Relaxed crystal structures

ZnGaSiAs3 (Cm), relaxed in r2SCAN+rVV10:
{"group": "Cm", "cell": {"a": 13.068, "b": 3.934, "c": 5.608, "beta": 115.38}, "sites": [["Zn", "2a", 0, 0, 0], ["Ga", "2a", 0.3333, 0, 0.3247], ["Si", "2a", 0.665, 0, 0.6447], ["As", "2a", 0.1652, 0, 0.8963], ["As", "2a", 0.5026, 0, 0.2484], ["As", "2a", 0.8303, 0, 0.5781]]}

ZnSiSbAs (Cc), relaxed in r2SCAN+rVV10:
{"group": "Cc", "cell": {"a": 8.235, "b": 8.227, "c": 6.962, "beta": 125.4}, "sites": [["Zn", "4a", 0.9885, 0.8616, 0], ["Si", "4a", 0.0148, 0.3874, -0.0006], ["Sb", "4a", 0.1322, 0.128, 0.2503], ["As", "4a", 0.1241, 0.6197, 0.2495]]}

CdZnSi2Sb4 (I-4), relaxed in r2SCAN+rVV10:
{"group": "I-4", "cell": {"a": 6.171, "c": 11.976}, "sites": [["Zn", "2a", 0, 0, 0], ["Cd", "2c", 0, 0.5, 0.25], ["Si", "2d", 0, 0.5, 0.75], ["Si", "2b", 0, 0, 0.5], ["Sb", "8g", 0.2664, 0.2399, 0.1207]]}

ZnGeSbP (Cc), relaxed in r2SCAN+rVV10:
{"group": "Cc", "cell": {"a": 8.156, "b": 8.159, "c": 6.919, "beta": 125.21}, "sites": [["Zn", "4a", 0.982, 0.8516, 0], ["Ge", "4a", 0.0225, 0.3916, 0.0004], ["Sb", "4a", 0.1288, 0.122, 0.2508], ["P", "4a", 0.1299, 0.6232, 0.2499]]}

ZnGeSbP (Pna21), relaxed in r2SCAN+rVV10:
{"group": "Pna2_1", "cell": {"a": 7.029, "b": 8.09, "c": 6.634}, "sites": [["Zn", "4a", 0.1142, 0.6472, 0.98], ["Ge", "4a", 0.0649, 0.1118, 0.0176], ["P", "4a", 0.0682, 0.1254, 0.374], ["Sb", "4a", 0.0876, 0.6175, 0.3727]]}

ZnGeSbP (P2221), relaxed in r2SCAN+rVV10:
{"group": "P222_1", "cell": {"a": 11.427, "b": 11.425, "c": 5.761}, "sites": [["Zn", "2c", 0, 0.8502, 0.25], ["Zn", "2d", 0.5, 0.8997, 0.25], ["Zn", "4e", 0.2499, 0.3757, 0.701], ["Ge", "2c", 0, 0.3586, 0.25], ["Ge", "2d", 0.5, 0.3907, 0.25], ["Ge", "4e", 0.2482, 0.1248, 0.281], ["Sb", "2a", 0.1173, 0, 0], ["Sb", "2b", 0.1317, 0.5, 0], ["Sb", "4e", 0.3742, 0.2488, -0.0073], ["P", "2a", 0.6301, 0, 0], ["P", "2b", 0.6202, 0.5, 0], ["P", "4e", 0.1247, 0.2506, 0.4955]]}
